Relaxed structures from a DFT study of a Mo vacancy near the interface of h-BN on monolayer MoS2

They can include metastable forms and reference structures, such as a clean host or a free molecule. Learned potentials proposed many of the starting structures, and made any amorphous part.

A periodic cell (B126Mo25N126S52), relaxed in HSE06+D3(BJ):
329
Lattice="11.4384 0 0 0 19.8119 0 0 0 16.3476" pbc="T T T"
S 9.674 0.599 1.54
S 6.596 1.383 1.545
S 3.534 2.147 1.546
S 0.45 2.83 1.543
S 8.796 3.616 1.547
S 10.996 5.783 1.536
S 4.893 7.489 1.527
S 9.998 9.171 1.534
S 3.951 10.575 1.522
S 0.834 11.339 1.547
S 9.174 12.152 1.542
S 6.123 12.874 1.536
S 3.056 13.612 1.547
S 11.414 14.377 1.543
S 8.327 15.149 1.541
S 5.254 15.892 1.543
S 2.182 16.637 1.543
S 10.545 17.397 1.544
S 7.463 18.164 1.543
S 4.387 18.92 1.544
S 1.318 19.656 1.542
S 5.753 4.453 1.552
S 2.647 5.172 1.55
S 8.018 6.756 1.575
S 6.978 9.836 1.557
S 1.412 8.151 2.056
Mo 7.913 0.114 3.081
Mo 4.839 0.877 3.081
Mo 1.777 1.601 3.081
Mo 10.12 2.351 3.081
Mo 7.039 3.15 3.081
Mo 3.984 3.922 3.081
Mo 0.881 4.589 3.081
Mo 9.304 5.364 3.081
Mo 6.221 6.235 3.081
Mo 3.208 6.922 3.08
Mo 8.349 8.621 3.081
Mo 5.228 9.286 3.08
Mo 2.236 10.159 3.08
Mo 10.474 10.889 3.08
Mo 7.425 11.624 3.08
Mo 4.384 12.351 3.08
Mo 1.291 13.112 3.08
Mo 9.643 13.901 3.081
Mo 6.57 14.636 3.081
Mo 3.5 15.38 3.081
Mo 0.423 16.138 3.081
Mo 8.779 16.907 3.081
Mo 5.704 17.659 3.081
Mo 2.632 18.402 3.081
Mo 10.994 19.159 3.081
S 1.411 8.151 4.103
S 9.674 0.599 4.622
S 6.596 1.383 4.617
S 3.534 2.147 4.616
S 0.45 2.83 4.619
S 8.796 3.616 4.615
S 5.753 4.453 4.61
S 2.646 5.173 4.611
S 10.996 5.784 4.625
S 8.018 6.756 4.587
S 4.892 7.489 4.634
S 9.997 9.171 4.627
S 6.977 9.836 4.604
S 3.951 10.575 4.638
S 0.834 11.339 4.614
S 9.174 12.152 4.619
S 6.123 12.874 4.625
S 3.056 13.612 4.614
S 11.414 14.376 4.618
S 8.327 15.149 4.62
S 5.253 15.892 4.619
S 2.182 16.637 4.618
S 10.545 17.397 4.618
S 7.463 18.164 4.619
S 4.387 18.92 4.617
S 1.318 19.656 4.62
N 8.85 0.342 7.946
B 2.588 0.813 7.913
B 0.136 1.286 7.885
N 3.95 1.284 7.935
N 1.498 1.757 7.882
B 9.123 1.757 7.914
B 6.672 2.228 7.931
N 10.485 2.229 7.885
B 4.221 2.7 7.909
N 8.033 2.7 7.913
B 1.77 3.173 7.889
N 5.583 3.171 7.906
N 3.132 3.644 7.893
B 10.758 3.645 7.894
N 0.681 4.117 7.898
B 8.307 4.116 7.9
B 5.856 4.587 7.887
N 9.668 4.588 7.91
B 3.404 5.06 7.897
N 7.218 5.059 7.888
B 0.952 5.532 7.921
N 4.766 5.532 7.886
N 2.315 6.004 7.917
B 9.942 6.003 7.93
B 7.492 6.475 7.9
B 5.039 6.947 7.893
N 8.853 6.946 7.932
B 2.588 7.418 7.913
N 6.401 7.418 7.892
B 0.134 7.889 7.945
N 3.949 7.891 7.907
N 1.498 8.362 7.905
B 9.125 8.361 7.938
B 6.674 8.833 7.895
B 4.221 9.306 7.905
N 8.035 9.304 7.913
B 1.769 9.778 7.928
N 5.583 9.777 7.886
N 3.131 10.249 7.918
B 10.757 10.247 7.946
N 0.68 10.719 7.946
B 8.307 10.719 7.903
B 5.856 11.192 7.882
N 9.669 11.191 7.924
B 3.404 11.664 7.904
N 7.218 11.664 7.879
B 0.952 12.134 7.919
N 4.766 12.136 7.885
N 2.314 12.607 7.904
B 9.94 12.606 7.907
B 7.49 13.079 7.895
N 11.302 13.078 7.905
B 5.039 13.552 7.901
N 8.851 13.551 7.9
B 2.588 14.023 7.898
N 6.401 14.024 7.91
B 0.136 14.494 7.892
N 3.95 14.495 7.911
N 1.498 14.966 7.891
B 9.123 14.967 7.916
N 10.485 15.438 7.901
B 4.223 15.91 7.944
B 1.771 16.381 7.905
N 3.133 16.852 7.938
B 10.757 16.854 7.909
N 0.681 17.324 7.899
N 9.667 17.797 7.939
B 0.954 18.739 7.903
N 2.316 19.21 7.922
B 9.94 19.211 7.927
N 11.302 19.682 7.895
B 5.038 0.342 7.972
N 6.399 0.813 7.976
N 11.303 6.475 7.951
N 10.486 8.832 7.967
B 6.673 15.439 7.95
N 8.034 15.911 7.953
N 5.584 16.382 7.978
B 8.306 17.325 7.969
B 5.856 17.796 7.998
B 3.406 18.267 7.953
N 7.217 18.268 8.003
N 4.767 18.739 7.993
B 7.489 19.683 7.98
N 5.038 0.343 11.255
B 8.851 0.343 11.255
N 2.587 0.815 11.255
B 6.4 0.815 11.255
N 0.136 1.287 11.255
B 3.949 1.287 11.255
B 1.498 1.758 11.255
N 9.124 1.758 11.255
N 6.672 2.23 11.255
B 10.485 2.23 11.255
N 4.221 2.702 11.255
B 8.034 2.702 11.255
N 1.77 3.173 11.255
B 5.583 3.174 11.255
B 3.132 3.645 11.255
N 10.758 3.645 11.255
B 0.681 4.117 11.255
N 8.306 4.117 11.255
N 5.855 4.589 11.255
B 9.668 4.589 11.255
N 3.404 5.06 11.255
B 7.217 5.06 11.255
N 0.953 5.532 11.255
B 4.766 5.532 11.255
B 2.315 6.003 11.255
N 9.941 6.004 11.255
N 7.489 6.475 11.255
B 11.302 6.475 11.255
N 5.038 6.947 11.254
B 8.851 6.947 11.254
N 2.587 7.419 11.254
B 6.4 7.419 11.254
N 0.136 7.891 11.254
B 3.949 7.89 11.254
B 1.498 8.362 11.254
N 9.123 8.362 11.254
N 6.672 8.834 11.254
B 10.485 8.834 11.254
N 4.221 9.306 11.254
B 8.034 9.306 11.254
N 1.77 9.777 11.254
B 5.583 9.777 11.254
B 3.132 10.249 11.254
N 10.758 10.249 11.254
B 0.681 10.721 11.254
N 8.306 10.721 11.254
N 5.856 11.193 11.254
B 9.668 11.193 11.254
N 3.404 11.664 11.254
B 7.217 11.664 11.254
N 0.953 12.136 11.254
B 4.766 12.136 11.254
B 2.315 12.608 11.254
N 9.941 12.608 11.254
N 7.49 13.079 11.254
B 11.302 13.079 11.254
N 5.038 13.551 11.254
B 8.851 13.551 11.254
N 2.587 14.023 11.254
B 6.4 14.023 11.254
N 0.136 14.495 11.254
B 3.949 14.495 11.254
B 1.498 14.966 11.254
N 9.124 14.966 11.254
N 6.673 15.438 11.254
B 10.485 15.438 11.254
N 4.221 15.91 11.254
B 8.034 15.91 11.254
N 1.77 16.381 11.254
B 5.583 16.381 11.255
B 3.132 16.853 11.255
N 10.758 16.853 11.255
B 0.681 17.325 11.255
N 8.307 17.325 11.255
N 5.855 17.796 11.255
B 9.668 17.797 11.255
N 3.404 18.268 11.255
B 7.217 18.268 11.255
N 0.953 18.74 11.255
B 4.766 18.74 11.255
B 2.315 19.212 11.255
N 9.941 19.212 11.255
N 7.49 19.684 11.255
B 11.302 19.683 11.255
B 5.038 0.342 14.537
N 6.399 0.814 14.534
N 10.486 8.833 14.541
N 5.584 16.382 14.531
B 8.306 17.326 14.54
B 5.856 17.797 14.511
N 7.217 18.268 14.506
N 4.766 18.739 14.517
B 7.489 19.683 14.529
N 8.85 0.343 14.563
B 2.588 0.814 14.597
B 0.136 1.286 14.625
N 3.949 1.285 14.574
N 1.498 1.757 14.627
B 9.123 1.757 14.595
B 6.672 2.228 14.579
N 10.484 2.229 14.625
B 4.221 2.7 14.6
N 8.033 2.7 14.597
B 1.77 3.173 14.621
N 5.583 3.172 14.604
N 3.132 3.645 14.617
B 10.757 3.646 14.616
N 0.681 4.117 14.612
B 8.307 4.116 14.61
B 5.856 4.588 14.623
N 9.668 4.588 14.6
B 3.404 5.06 14.612
N 7.218 5.06 14.621
B 0.952 5.532 14.588
N 4.766 5.532 14.624
N 2.315 6.004 14.592
B 9.941 6.003 14.579
B 7.491 6.475 14.609
N 11.303 6.476 14.558
B 5.039 6.947 14.616
N 8.852 6.947 14.577
B 2.587 7.418 14.596
N 6.401 7.419 14.617
B 0.134 7.889 14.563
N 3.948 7.891 14.602
N 1.498 8.362 14.604
B 9.125 8.361 14.571
B 6.674 8.834 14.614
B 4.221 9.306 14.604
N 8.035 9.305 14.595
B 1.769 9.778 14.581
N 5.582 9.777 14.623
N 3.131 10.249 14.59
B 10.757 10.247 14.562
N 0.68 10.72 14.562
B 8.307 10.719 14.605
B 5.856 11.193 14.627
N 9.668 11.192 14.585
B 3.404 11.664 14.604
N 7.218 11.664 14.63
B 0.952 12.135 14.589
N 4.766 12.136 14.623
N 2.314 12.607 14.604
B 9.94 12.607 14.601
B 7.49 13.08 14.614
N 11.302 13.079 14.604
B 5.039 13.552 14.607
N 8.851 13.552 14.608
B 2.587 14.023 14.61
N 6.401 14.024 14.598
B 0.136 14.494 14.616
N 3.95 14.495 14.598
N 1.498 14.966 14.618
B 9.123 14.967 14.593
B 6.673 15.439 14.559
N 10.485 15.438 14.608
B 4.223 15.91 14.565
N 8.034 15.911 14.555
B 1.771 16.382 14.604
N 3.133 16.853 14.571
B 10.757 16.854 14.6
N 0.681 17.325 14.61
N 9.667 17.797 14.57
B 3.405 18.268 14.556
B 0.954 18.74 14.607
N 2.316 19.21 14.588
B 9.939 19.212 14.582
N 11.302 19.683 14.614

A periodic cell (B126Mo26N126S52), relaxed in r2SCAN+rVV10:
330
Lattice="11.4384 0 0 0 19.8119 0 0 0 16.3476" pbc="T T T"
S 1.513 0.171 1.524
S 9.875 0.932 1.524
S 6.795 1.696 1.524
S 3.714 2.456 1.524
S 0.634 3.215 1.524
S 8.992 3.979 1.524
S 5.913 4.742 1.524
S 2.836 5.502 1.524
S 11.193 6.265 1.524
S 8.111 7.029 1.524
S 5.034 7.791 1.524
S 1.957 8.553 1.524
S 10.313 9.316 1.524
S 7.232 10.077 1.524
S 4.155 10.838 1.524
S 1.076 11.602 1.524
S 9.434 12.362 1.524
S 6.354 13.121 1.524
S 3.273 13.885 1.524
S 0.194 14.648 1.524
S 8.555 15.408 1.524
S 5.473 16.171 1.524
S 2.392 16.936 1.524
S 10.754 17.697 1.524
S 7.676 18.459 1.524
S 4.594 19.222 1.524
Mo 8.115 0.425 3.08
Mo 5.035 1.187 3.08
Mo 1.954 1.947 3.08
Mo 10.313 2.709 3.08
Mo 7.234 3.472 3.08
Mo 4.154 4.233 3.08
Mo 1.074 4.994 3.079
Mo 9.432 5.758 3.08
Mo 6.353 6.521 3.08
Mo 3.275 7.282 3.08
Mo 0.195 8.045 3.08
Mo 8.552 8.807 3.08
Mo 5.474 9.569 3.08
Mo 2.396 10.331 3.08
Mo 10.754 11.093 3.08
Mo 7.673 11.853 3.08
Mo 4.594 12.615 3.08
Mo 1.514 13.378 3.08
Mo 9.873 14.139 3.08
Mo 6.794 14.9 3.08
Mo 3.713 15.664 3.08
Mo 0.634 16.427 3.08
Mo 8.995 17.188 3.08
Mo 5.915 17.951 3.08
Mo 2.833 18.713 3.08
Mo 11.193 19.475 3.08
S 1.513 0.171 4.636
S 9.874 0.932 4.636
S 6.795 1.696 4.635
S 3.715 2.456 4.635
S 0.634 3.215 4.636
S 8.992 3.979 4.635
S 5.913 4.742 4.635
S 2.836 5.502 4.635
S 11.193 6.265 4.635
S 8.111 7.029 4.635
S 5.034 7.791 4.636
S 1.957 8.553 4.635
S 10.313 9.316 4.635
S 7.232 10.077 4.636
S 4.155 10.838 4.636
S 1.076 11.602 4.635
S 9.434 12.362 4.635
S 6.354 13.122 4.636
S 3.273 13.885 4.635
S 0.194 14.648 4.635
S 8.555 15.408 4.635
S 5.474 16.171 4.635
S 2.392 16.935 4.636
S 10.754 17.697 4.636
S 7.676 18.459 4.636
S 4.594 19.222 4.636
B 0.091 1.23 7.937
N 1.453 1.702 7.944
N 10.44 2.174 7.948
B 6.628 8.777 7.949
N 5.538 9.72 7.928
B 5.81 11.136 7.937
N 7.172 11.608 7.943
N 4.721 12.08 7.948
B 0.908 18.683 7.95
N 11.257 19.626 7.928
B 4.993 0.285 8.001
N 8.805 0.286 7.96
B 2.542 0.758 7.96
N 6.354 0.757 7.99
N 3.904 1.229 7.971
B 9.078 1.702 7.953
B 6.627 2.172 7.962
B 4.176 2.645 7.959
N 7.989 2.645 7.957
B 1.725 3.118 7.971
N 5.538 3.116 7.951
N 3.086 3.589 7.968
B 10.713 3.589 7.989
N 0.636 4.061 8.005
B 8.262 4.06 7.976
B 5.81 4.532 7.955
N 9.624 4.532 8.009
B 3.358 5.005 7.983
N 7.173 5.004 7.968
B 0.908 5.476 8.037
N 4.72 5.476 7.962
N 2.269 5.948 8.024
B 9.896 5.947 8.038
B 7.445 6.419 7.982
B 4.993 6.891 7.961
N 8.807 6.89 8.024
B 2.541 7.362 8.015
N 6.355 7.362 7.957
N 3.902 7.834 7.973
N 1.452 8.305 8.038
B 9.079 8.305 8.014
N 10.44 8.776 8.04
B 4.175 9.249 7.952
N 7.99 9.248 7.97
B 1.724 9.72 7.997
N 3.086 10.192 7.96
B 10.712 10.191 8.001
N 0.635 10.663 7.99
B 8.261 10.664 7.959
N 9.623 11.135 7.97
B 3.359 11.607 7.952
B 0.908 12.078 7.962
N 2.27 12.551 7.957
B 9.895 12.551 7.958
B 7.444 13.024 7.971
N 11.257 13.022 7.95
B 4.994 13.495 7.989
N 8.806 13.495 7.967
B 2.543 13.966 7.976
N 6.355 13.967 8.005
B 0.091 14.438 7.955
N 3.905 14.438 8.009
N 1.454 14.91 7.968
B 9.077 14.911 7.983
B 6.627 15.382 8.037
N 10.44 15.382 7.962
B 4.177 15.853 8.038
N 7.988 15.854 8.024
B 1.726 16.325 7.982
N 3.088 16.796 8.024
B 10.712 16.797 7.962
N 0.636 17.268 7.957
B 8.26 17.268 8.015
N 9.622 17.74 7.973
B 3.36 18.211 8.015
N 7.171 18.211 8.038
N 4.721 18.682 8.04
N 2.271 19.154 7.971
B 9.894 19.155 7.952
B 7.443 19.626 7.998
N 11.257 6.419 8.066
B 0.091 7.833 8.055
N 5.538 16.325 8.067
B 5.81 17.739 8.055
N 4.992 0.286 11.254
B 8.805 0.286 11.254
N 2.541 0.758 11.254
B 6.354 0.758 11.254
N 0.09 1.229 11.254
B 3.903 1.229 11.254
B 1.452 1.701 11.254
N 9.077 1.701 11.254
N 6.626 2.173 11.254
B 10.439 2.173 11.254
N 4.175 2.645 11.254
B 7.988 2.645 11.254
N 1.724 3.116 11.254
B 5.537 3.116 11.254
B 3.086 3.588 11.254
N 10.711 3.588 11.254
B 0.634 4.06 11.254
N 8.26 4.06 11.254
N 5.809 4.532 11.254
B 9.622 4.532 11.253
N 3.358 5.003 11.254
B 7.17 5.003 11.253
N 0.907 5.475 11.253
B 4.719 5.475 11.254
B 2.268 5.947 11.253
N 9.894 5.947 11.253
N 7.443 6.418 11.253
B 11.256 6.418 11.253
N 4.992 6.89 11.253
B 8.805 6.89 11.253
N 2.541 7.362 11.253
B 6.353 7.362 11.253
N 0.09 7.834 11.253
B 3.902 7.834 11.253
B 1.451 8.305 11.253
N 9.077 8.305 11.253
N 6.626 8.777 11.253
B 10.439 8.777 11.253
N 4.175 9.249 11.253
B 7.988 9.249 11.253
N 1.724 9.721 11.253
B 5.537 9.72 11.253
B 3.085 10.192 11.253
N 10.711 10.192 11.253
B 0.634 10.664 11.253
N 8.26 10.664 11.253
N 5.809 11.135 11.253
B 9.622 11.135 11.253
N 3.358 11.607 11.253
B 7.171 11.607 11.253
N 0.907 12.079 11.253
B 4.72 12.079 11.253
B 2.268 12.551 11.253
N 9.894 12.551 11.253
N 7.443 13.022 11.253
B 11.256 13.022 11.253
N 4.992 13.494 11.253
B 8.805 13.494 11.253
N 2.541 13.966 11.253
B 6.354 13.966 11.253
N 0.09 14.437 11.253
B 3.902 14.437 11.253
B 1.451 14.909 11.253
N 9.077 14.909 11.253
N 6.626 15.38 11.253
B 10.439 15.381 11.254
N 4.175 15.852 11.254
B 7.988 15.852 11.254
N 1.723 16.324 11.254
B 5.537 16.324 11.254
B 3.085 16.796 11.254
N 10.711 16.796 11.254
B 0.634 17.267 11.254
N 8.26 17.268 11.254
N 5.809 17.739 11.254
B 9.622 17.739 11.254
N 3.358 18.211 11.254
B 7.171 18.211 11.254
N 0.906 18.683 11.254
B 4.72 18.683 11.254
B 2.268 19.154 11.254
N 9.894 19.155 11.254
N 7.443 19.627 11.254
B 11.256 19.626 11.254
N 11.257 6.419 14.44
N 5.538 16.325 14.44
B 4.992 0.285 14.506
N 8.804 0.286 14.547
B 2.542 0.757 14.548
N 6.354 0.757 14.517
N 3.904 1.229 14.537
B 6.627 2.172 14.545
B 4.175 2.645 14.548
N 7.989 2.645 14.55
B 1.724 3.118 14.536
N 3.086 3.589 14.539
B 10.713 3.589 14.518
N 0.636 4.061 14.502
B 8.262 4.06 14.531
N 9.624 4.532 14.498
B 3.358 5.004 14.524
N 7.173 5.003 14.538
B 0.907 5.476 14.47
N 4.72 5.476 14.545
N 2.269 5.948 14.483
B 9.896 5.947 14.469
B 7.445 6.418 14.525
B 4.992 6.89 14.546
N 8.807 6.89 14.483
B 2.541 7.362 14.492
B 0.09 7.833 14.452
N 3.902 7.834 14.534
N 1.452 8.305 14.469
B 9.079 8.305 14.492
N 10.44 8.776 14.467
N 7.989 9.248 14.537
B 1.724 9.72 14.509
N 3.085 10.192 14.547
B 10.712 10.191 14.506
N 0.635 10.663 14.517
B 8.261 10.663 14.548
N 9.623 11.135 14.537
B 0.907 12.078 14.545
N 2.269 12.551 14.55
B 9.895 12.551 14.549
B 7.444 13.024 14.536
B 4.993 13.495 14.518
N 8.805 13.495 14.539
B 2.543 13.966 14.531
N 6.355 13.967 14.502
N 3.904 14.438 14.498
N 1.453 14.909 14.539
B 9.077 14.91 14.524
B 6.627 15.382 14.47
N 10.439 15.382 14.545
B 4.177 15.853 14.469
N 7.988 15.854 14.483
B 1.726 16.324 14.525
N 3.087 16.796 14.483
B 10.712 16.796 14.546
B 8.26 17.268 14.492
B 5.81 17.739 14.452
N 9.621 17.74 14.534
B 3.36 18.21 14.493
N 7.171 18.211 14.469
N 4.72 18.682 14.467
N 2.27 19.154 14.537
B 7.443 19.626 14.509
B 0.091 1.23 14.57
N 1.453 1.702 14.564
B 9.078 1.701 14.554
N 10.44 2.174 14.559
N 5.537 3.116 14.556
B 5.81 4.532 14.552
N 6.355 7.361 14.55
B 6.627 8.777 14.557
B 4.175 9.248 14.555
N 5.537 9.72 14.579
B 5.81 11.136 14.57
B 3.359 11.607 14.554
N 7.172 11.608 14.564
N 4.721 12.08 14.559
N 11.257 13.022 14.556
B 0.091 14.438 14.552
N 0.636 17.267 14.55
B 0.908 18.683 14.558
B 9.894 19.155 14.555
N 11.257 19.626 14.579
